Relaxed surfaces of CuNi3O6 (Cmmm)

Miller indices refer to the conventional cell with roughly a = 7.2 Å, b = 9.3 Å, c = 2.9 Å. A slab's termination, or an adsorbate's site, needn't be the most stable one. Unless it was free, the lattice is the bulk crystal's, which may come from another functional.

A (100) slab with N added as an adsorbate (9 Cu, 1 N, 27 Ni and 54 O atoms), relaxed in RPBE with the first 45 atoms held:
91
Lattice="8.7571 0 0 0 9.5048 0 0 0 24.7153" pbc="T T F"
Ni 0 0 6.594
Ni 2.919 0 6.594
Ni 5.838 0 6.594
O 0 1.728 6.613
O 2.919 1.728 6.613
O 5.838 1.728 6.613
O 0 7.777 6.613
O 2.919 7.777 6.613
O 5.838 7.777 6.613
Ni 1.46 2.455 7.608
Ni 4.379 2.455 7.608
Ni 7.298 2.455 7.608
Ni 1.46 7.05 7.608
Ni 4.379 7.05 7.608
Ni 7.298 7.05 7.608
O 0 3.541 8.022
O 2.919 3.541 8.022
O 5.838 3.541 8.022
O 0 5.963 8.022
O 2.919 5.963 8.022
O 5.838 5.963 8.022
Cu 0 0 9.345
Cu 2.919 0 9.345
Cu 5.838 0 9.345
O 1.46 1.387 9.345
O 4.379 1.387 9.345
O 7.298 1.387 9.345
Ni 0 4.752 9.345
Ni 2.919 4.752 9.345
Ni 5.838 4.752 9.345
O 1.46 8.118 9.345
O 4.379 8.118 9.345
O 7.298 8.118 9.345
O 0 3.523 10.695
O 2.919 3.523 10.695
O 5.838 3.523 10.695
O 0 5.982 10.695
O 2.919 5.982 10.695
O 5.838 5.982 10.695
Ni 1.46 2.376 11.108
Ni 4.379 2.376 11.108
Ni 7.298 2.376 11.108
Ni 1.46 7.129 11.108
Ni 4.379 7.129 11.108
Ni 7.298 7.129 11.108
O 0 1.238 11.508
O 2.919 1.238 11.495
O 5.838 1.238 11.495
O 0 8.281 11.527
O 2.917 8.263 11.487
O 5.84 8.263 11.487
Ni 2.909 9.492 12.802
Ni 5.848 9.492 12.802
Ni 0 0.026 12.864
O 4.379 3.429 13.014
Cu 0 4.78 13.01
O 1.465 6.117 13.009
O 4.379 6.094 13.028
O 7.293 6.117 13.009
O 1.456 3.458 13.08
O 7.301 3.458 13.08
Cu 2.922 4.772 13.127
Cu 5.835 4.772 13.127
O 2.979 1.197 14.118
O 5.779 1.197 14.118
O 0 1.393 14.117
O 2.913 8.258 14.145
O 5.844 8.258 14.145
O 0 8.272 14.167
Ni 1.527 2.324 14.659
Ni 4.379 2.334 14.67
Ni 7.23 2.324 14.659
Ni 1.483 7.178 14.687
Ni 4.379 7.17 14.687
Ni 7.274 7.178 14.687
O 2.924 3.325 15.279
O 5.833 3.325 15.279
O 0 6.043 15.293
O 2.917 6.159 15.276
O 5.84 6.159 15.276
Cu 0 0.028 16.201
Cu 2.924 0.014 16.243
Cu 5.834 0.014 16.243
O 4.379 1.244 16.319
O 1.453 1.279 16.274
O 7.304 1.279 16.274
O 1.466 8.289 16.307
O 4.379 8.268 16.32
O 7.291 8.289 16.307
N 0 5.801 17.031
O 0 4.685 17.24

A (100) slab (9 Cu, 27 Ni and 54 O atoms), relaxed in RPBE with the first 51 atoms held:
90
Lattice="8.7571 0 0 0 9.5048 0 0 0 24.7153" pbc="T T F"
O 1.46 1.246 5.931
O 4.379 1.246 5.931
O 7.298 1.246 5.931
O 1.46 8.258 5.931
O 4.379 8.258 5.931
O 7.298 8.258 5.931
Cu 0 0 6.013
Cu 2.919 0 6.013
Cu 5.838 0 6.013
O 0 3.39 7.051
O 2.919 3.39 7.051
O 5.838 3.39 7.051
O 0 6.115 7.051
O 2.919 6.115 7.051
O 5.838 6.115 7.051
Ni 1.46 2.357 7.577
Ni 4.379 2.357 7.577
Ni 7.298 2.357 7.577
Ni 1.46 7.148 7.577
Ni 4.379 7.148 7.577
Ni 7.298 7.148 7.577
O 0 1.258 8.068
O 2.919 1.258 8.068
O 5.838 1.258 8.068
O 0 8.247 8.068
O 2.919 8.247 8.068
O 5.838 8.247 8.068
Ni 0 0 9.345
Ni 2.919 0 9.345
Ni 5.838 0 9.345
O 1.46 3.365 9.345
O 4.379 3.365 9.345
O 7.298 3.365 9.345
Cu 0 4.752 9.345
Cu 2.919 4.752 9.345
Cu 5.838 4.752 9.345
O 1.46 6.14 9.345
O 4.379 6.14 9.345
O 7.298 6.14 9.345
O 0 1.229 10.695
O 2.919 1.229 10.695
O 5.838 1.229 10.695
O 0 8.275 10.695
O 2.919 8.275 10.695
O 5.838 8.275 10.695
Ni 1.46 2.376 11.108
Ni 4.379 2.376 11.108
Ni 7.298 2.376 11.108
Ni 1.46 7.129 11.108
Ni 4.379 7.129 11.108
Ni 7.298 7.129 11.108
O 0 3.517 11.529
O 2.919 3.517 11.532
O 5.838 3.517 11.529
O 0 5.988 11.529
O 2.919 5.988 11.532
O 5.838 5.988 11.529
Cu 2.919 0 12.737
Cu 5.839 0 12.731
Cu 8.756 0 12.732
O 1.459 1.338 12.926
O 4.379 1.339 12.925
O 7.298 1.342 12.919
Ni 0.005 4.752 12.873
Ni 2.918 4.752 12.877
Ni 5.831 4.752 12.872
O 1.459 8.166 12.926
O 4.379 8.166 12.925
O 7.298 8.163 12.919
O 0.004 3.527 14.209
O 2.919 3.525 14.214
O 5.834 3.527 14.208
O 0.004 5.978 14.209
O 2.919 5.979 14.214
O 5.834 5.978 14.208
Ni 1.459 2.419 14.62
Ni 4.379 2.42 14.619
Ni 7.298 2.427 14.615
Ni 1.459 7.085 14.62
Ni 4.379 7.085 14.619
Ni 7.298 7.077 14.615
O 2.92 1.638 15.578
O 5.847 1.648 15.579
O 8.747 1.647 15.579
O 2.92 7.867 15.578
O 5.847 7.857 15.579
O 8.747 7.858 15.579
Ni 2.929 0 16.121
Ni 5.895 0 16.099
Ni 8.693 0 16.101

A (100) slab (2 Cu, 6 Ni and 12 O atoms), relaxed in RPBE with the first 10 atoms held:
20
Lattice="2.919 0 0 0 9.5048 0 0 0 19.8408" pbc="T T F"
Ni 0 0 9.246
O 1.46 3.365 9.246
Cu 0 4.752 9.246
O 1.46 6.14 9.246
O 0 1.229 10.595
O 0 8.275 10.595
Ni 1.46 2.376 11.008
Ni 1.46 7.129 11.008
O 0 3.523 11.421
O 0 5.982 11.421
O 0 3.35 6.9
O 0 6.154 6.9
Ni 1.46 2.429 7.591
Ni 1.46 7.075 7.591
O 0 1.26 7.9
O 0 8.245 7.9
Ni 1.46 4.752 11.911
Cu 0 0 12.642
O 1.46 1.264 12.711
O 1.46 8.241 12.711

A (100) slab (2 Cu, 6 Ni and 12 O atoms), relaxed in RPBE with the first 10 atoms held:
20
Lattice="2.919 0 0 0 9.5048 0 0 0 19.8408" pbc="T T F"
O 0 3.35 5.65
O 0 6.154 5.65
Ni 1.46 2.429 6.341
Ni 1.46 7.075 6.341
O 0 1.26 6.65
O 0 8.245 6.65
Ni 0 0 7.996
O 1.46 3.365 7.996
Cu 0 4.752 7.996
O 1.46 6.14 7.996
O 0 1.248 9.301
O 0 8.256 9.301
Ni 1.46 2.286 9.815
Ni 1.46 7.219 9.815
O 0 3.511 10.713
Ni 1.46 4.752 10.657
O 0 5.994 10.713
Cu 0 0 11.439
O 1.46 1.233 11.476
O 1.46 8.272 11.476

A (100) slab (2 Cu, 6 Ni and 12 O atoms), relaxed in RPBE with the first 10 atoms held:
20
Lattice="2.919 0 0 0 9.5048 0 0 0 19.8408" pbc="T T F"
Cu 0 0 5.949
O 1.46 1.264 5.88
O 1.46 8.241 5.88
Ni 1.46 4.752 6.68
O 0 3.523 7.169
O 0 5.982 7.169
Ni 1.46 2.376 7.583
Ni 1.46 7.129 7.583
O 0 1.229 7.996
O 0 8.275 7.996
Ni 0 0 9.382
O 1.46 3.415 9.395
O 1.46 6.09 9.395
Cu 0 4.752 9.498
O 0 1.266 10.712
O 0 8.239 10.712
Ni 1.46 2.428 11.03
Ni 1.46 7.077 11.03
O 0 3.353 11.72
O 0 6.152 11.72

A (100) slab with N added as an adsorbate (4 Cu, 1 N, 12 Ni and 24 O atoms), relaxed in RPBE with the first 20 atoms held:
41
Lattice="5.8381 0 0 0 9.5048 0 0 0 19.8408" pbc="T T F"
Cu 0 0 5.949
Cu 2.919 0 5.949
O 1.46 1.264 5.88
O 4.379 1.264 5.88
O 1.46 8.241 5.88
O 4.379 8.241 5.88
Ni 1.46 4.752 6.68
Ni 4.379 4.752 6.68
O 0 3.523 7.169
O 2.919 3.523 7.169
O 0 5.982 7.169
O 2.919 5.982 7.169
Ni 1.46 2.376 7.583
Ni 4.379 2.376 7.583
Ni 1.46 7.129 7.583
Ni 4.379 7.129 7.583
O 0 1.229 7.996
O 2.919 1.229 7.996
O 0 8.275 7.996
O 2.919 8.275 7.996
O 1.46 3.386 9.347
Cu 0.02 4.752 9.347
Cu 2.899 4.752 9.347
O 1.46 6.119 9.347
Ni 2.968 0 9.394
Ni 5.789 0 9.394
O 4.379 3.453 9.391
O 4.379 6.052 9.391
O 2.965 1.28 10.74
O 5.792 1.28 10.74
O 2.965 8.225 10.74
O 5.792 8.225 10.74
Ni 4.379 2.509 11.018
Ni 4.379 6.996 11.018
Ni 1.46 2.368 11.051
Ni 1.46 7.137 11.051
O 0.233 3.461 11.832
O 2.686 3.461 11.832
O 0.233 6.044 11.832
O 2.686 6.044 11.832
N 1.46 4.752 12.17

A (100) slab with N added as an adsorbate (4 Cu, 1 N, 12 Ni and 24 O atoms), relaxed in RPBE with the first 20 atoms held:
41
Lattice="5.8381 0 0 0 9.5048 0 0 0 19.8408" pbc="T T F"
Cu 0 0 5.949
Cu 2.919 0 5.949
O 1.46 1.264 5.88
O 4.379 1.264 5.88
O 1.46 8.241 5.88
O 4.379 8.241 5.88
Ni 1.46 4.752 6.68
Ni 4.379 4.752 6.68
O 0 3.523 7.169
O 2.919 3.523 7.169
O 0 5.982 7.169
O 2.919 5.982 7.169
Ni 1.46 2.376 7.583
Ni 4.379 2.376 7.583
Ni 1.46 7.129 7.583
Ni 4.379 7.129 7.583
O 0 1.229 7.996
O 2.919 1.229 7.996
O 0 8.275 7.996
O 2.919 8.275 7.996
Cu 2.929 4.752 9.334
Ni 2.92 0 9.411
Ni 5.791 0 9.361
O 1.473 3.443 9.413
O 4.373 3.423 9.387
Cu 5.833 4.752 9.44
O 1.473 6.062 9.413
O 4.373 6.082 9.387
O 2.885 1.348 10.725
O 2.885 8.157 10.725
O 5.752 1.161 10.775
O 5.752 8.344 10.775
Ni 1.354 2.37 10.951
Ni 4.4 2.446 11.03
Ni 1.354 7.135 10.951
Ni 4.4 7.059 11.03
O 0.016 3.286 11.713
O 0.016 6.218 11.713
O 3.101 3.644 12.267
O 3.101 5.861 12.267
N 2.859 4.752 12.831

A (100) slab with O added as an adsorbate (9 Cu, 27 Ni and 55 O atoms), relaxed in RPBE with the first 51 atoms held:
91
Lattice="8.7571 0 0 0 9.5048 0 0 0 24.7153" pbc="T T F"
O 1.46 1.246 5.931
O 4.379 1.246 5.931
O 7.298 1.246 5.931
O 1.46 8.258 5.931
O 4.379 8.258 5.931
O 7.298 8.258 5.931
Cu 0 0 6.013
Cu 2.919 0 6.013
Cu 5.838 0 6.013
O 0 3.39 7.051
O 2.919 3.39 7.051
O 5.838 3.39 7.051
O 0 6.115 7.051
O 2.919 6.115 7.051
O 5.838 6.115 7.051
Ni 1.46 2.357 7.577
Ni 4.379 2.357 7.577
Ni 7.298 2.357 7.577
Ni 1.46 7.148 7.577
Ni 4.379 7.148 7.577
Ni 7.298 7.148 7.577
O 0 1.258 8.068
O 2.919 1.258 8.068
O 5.838 1.258 8.068
O 0 8.247 8.068
O 2.919 8.247 8.068
O 5.838 8.247 8.068
Ni 0 0 9.345
Ni 2.919 0 9.345
Ni 5.838 0 9.345
O 1.46 3.365 9.345
O 4.379 3.365 9.345
O 7.298 3.365 9.345
Cu 0 4.752 9.345
Cu 2.919 4.752 9.345
Cu 5.838 4.752 9.345
O 1.46 6.14 9.345
O 4.379 6.14 9.345
O 7.298 6.14 9.345
O 0 1.229 10.695
O 2.919 1.229 10.695
O 5.838 1.229 10.695
O 0 8.275 10.695
O 2.919 8.275 10.695
O 5.838 8.275 10.695
Ni 1.46 2.376 11.108
Ni 4.379 2.376 11.108
Ni 7.298 2.376 11.108
Ni 1.46 7.129 11.108
Ni 4.379 7.129 11.108
Ni 7.298 7.129 11.108
O 2.921 3.517 11.539
O 8.755 3.518 11.542
O 2.921 5.987 11.539
O 8.755 5.986 11.542
O 5.839 3.518 11.553
O 5.839 5.986 11.553
Cu 0 0 12.726
Cu 2.918 0 12.718
Cu 5.839 0 12.735
O 1.463 1.339 12.91
O 4.376 1.33 12.921
O 7.298 1.334 12.912
Ni 2.933 4.752 12.893
Ni 5.841 4.752 12.917
Ni 8.743 4.752 12.897
O 1.463 8.166 12.91
O 4.376 8.174 12.921
O 7.298 8.171 12.912
O 2.931 3.516 14.218
O 5.841 3.493 14.244
O 8.75 3.504 14.225
O 2.931 5.989 14.218
O 5.841 6.012 14.244
O 8.75 6 14.225
Ni 1.463 2.392 14.572
Ni 4.381 2.361 14.593
Ni 7.3 2.361 14.593
Ni 1.463 7.112 14.572
Ni 4.381 7.144 14.593
Ni 7.3 7.144 14.593
O 0.032 1.539 15.478
O 5.845 1.503 15.497
O 2.891 1.585 15.541
O 2.891 7.92 15.541
O 0.032 7.966 15.478
O 5.845 8.002 15.497
Ni 2.702 0 16.195
Ni 0.007 0 16.393
Ni 6.141 0 16.402
O 7.441 0 17.561
